Relaxed structures: Al0.75Ga0.25As/MgS on GaAs(110)

Each layer is strained to the substrate's lattice, and an alloy is one quasirandom cell.

A superlattice of the two layers (Al24As32Ga8Mg32S32), relaxed in r2SCAN:
128
Lattice="7.9917 0 0 0 11.302 0 0 0 31.9844" pbc="T T T"
Al 0 0.082 1.035
Al 3.997 0.082 1.036
As 1.999 4.36 0.993
As 5.994 4.359 0.994
Al 0 5.733 1.035
Al 3.997 5.733 1.034
As 1.999 10.01 0.997
As 5.994 10.01 0.995
As 0.001 1.576 2.978
As 3.996 1.579 2.977
Al 1.998 2.999 3.009
Al 5.995 2.999 3.01
As 0 7.23 2.977
As 3.997 7.229 2.975
Al 2 8.646 3.013
Al 5.993 8.649 3.013
Al 0 0.165 4.993
Ga 3.995 0.158 4.992
As 1.998 4.389 5.021
As 5.994 4.391 5.022
Ga 0.002 5.812 4.991
Ga 3.995 5.812 4.99
As 1.994 10.045 5.019
As 5.999 10.045 5.02
As 0 1.569 7.003
As 3.996 1.57 7.004
Al 1.998 2.984 7.025
Al 5.994 2.984 7.025
As 3.999 7.217 7.004
As 7.988 7.218 7.003
Ga 1.999 8.632 7.021
Al 5.992 8.638 7.02
Al 3.997 0.153 9.007
Al 7.991 0.157 9.008
As 1.999 4.39 9.033
As 5.993 4.391 9.032
Al 0.001 5.805 9.009
Al 3.994 5.805 9.01
As 1.997 10.044 9.032
As 5.994 10.041 9.032
As 0.001 1.567 11.013
As 3.995 1.57 11.009
Al 1.997 2.985 11.044
Al 5.995 2.983 11.042
As 3.997 7.221 11.009
As 7.991 7.221 11.009
Al 1.999 8.631 11.037
Al 5.993 8.636 11.044
Ga 3.997 0.174 13.024
Al 7.987 0.182 13.031
Ga 3.997 5.82 13.018
Ga 7.99 5.82 13.018
As 1.993 10.058 13.042
As 1.998 4.396 13.057
As 5.993 4.393 13.057
As 5.997 10.053 13.054
As 0 1.538 15.047
As 3.995 1.533 15.049
Al 1.999 2.91 15.006
Al 5.992 2.909 15.008
As 4.007 7.173 15.046
As 7.979 7.175 15.043
Ga 1.999 8.53 14.952
Al 5.992 8.571 14.998
S 1.998 4.101 17.012
S 5.992 4.106 17.011
Mg 0.003 5.551 17.032
Mg 3.992 5.552 17.035
S 1.997 9.757 17.018
S 5.994 9.757 17.005
Mg 0.01 11.201 17.026
Mg 3.985 11.197 17.028
Mg 1.998 2.652 19.015
Mg 5.993 2.656 19.013
Mg 1.997 8.316 19.007
Mg 5.994 8.309 19.007
S 3.997 1.258 19.061
S 7.99 1.258 19.062
S 0.001 6.91 19.062
S 3.995 6.911 19.064
S 1.998 4.085 21.002
S 5.994 4.086 21.002
Mg 0 5.496 21.042
Mg 3.995 5.496 21.043
S 1.998 9.736 21.006
S 5.994 9.735 21
Mg 0 11.145 21.041
Mg 3.995 11.145 21.041
S 0 1.266 23.028
S 3.996 1.266 23.028
Mg 1.998 2.677 23.003
Mg 5.994 2.677 23.002
S 0 6.917 23.029
S 3.996 6.917 23.029
Mg 1.998 8.328 23.004
Mg 5.994 8.328 23.002
S 1.998 4.091 24.996
S 5.994 4.091 24.996
Mg 0 5.502 25.02
Mg 3.996 5.502 25.021
S 1.998 9.743 24.997
S 5.994 9.742 24.995
Mg 0 11.153 25.02
Mg 3.996 11.153 25.02
S 0 1.258 27.022
S 3.996 1.258 27.022
Mg 1.998 2.669 26.981
Mg 5.994 2.669 26.981
S 0 6.909 27.022
S 3.996 6.909 27.022
Mg 1.998 8.32 26.982
Mg 5.994 8.32 26.981
S 1.998 4.083 28.961
S 5.994 4.083 28.962
Mg 0 5.482 29.013
Mg 3.996 5.482 29.013
S 1.998 9.734 28.963
S 5.994 9.734 28.961
Mg 0 11.133 29.012
Mg 3.996 11.133 29.013
S 0.001 1.279 31.015
S 3.996 1.279 31.015
Mg 1.998 2.73 30.998
Mg 5.994 2.73 30.998
S 0.001 6.931 31.015
S 3.996 6.931 31.014
Mg 1.999 8.382 30.999
Mg 5.994 8.381 30.998
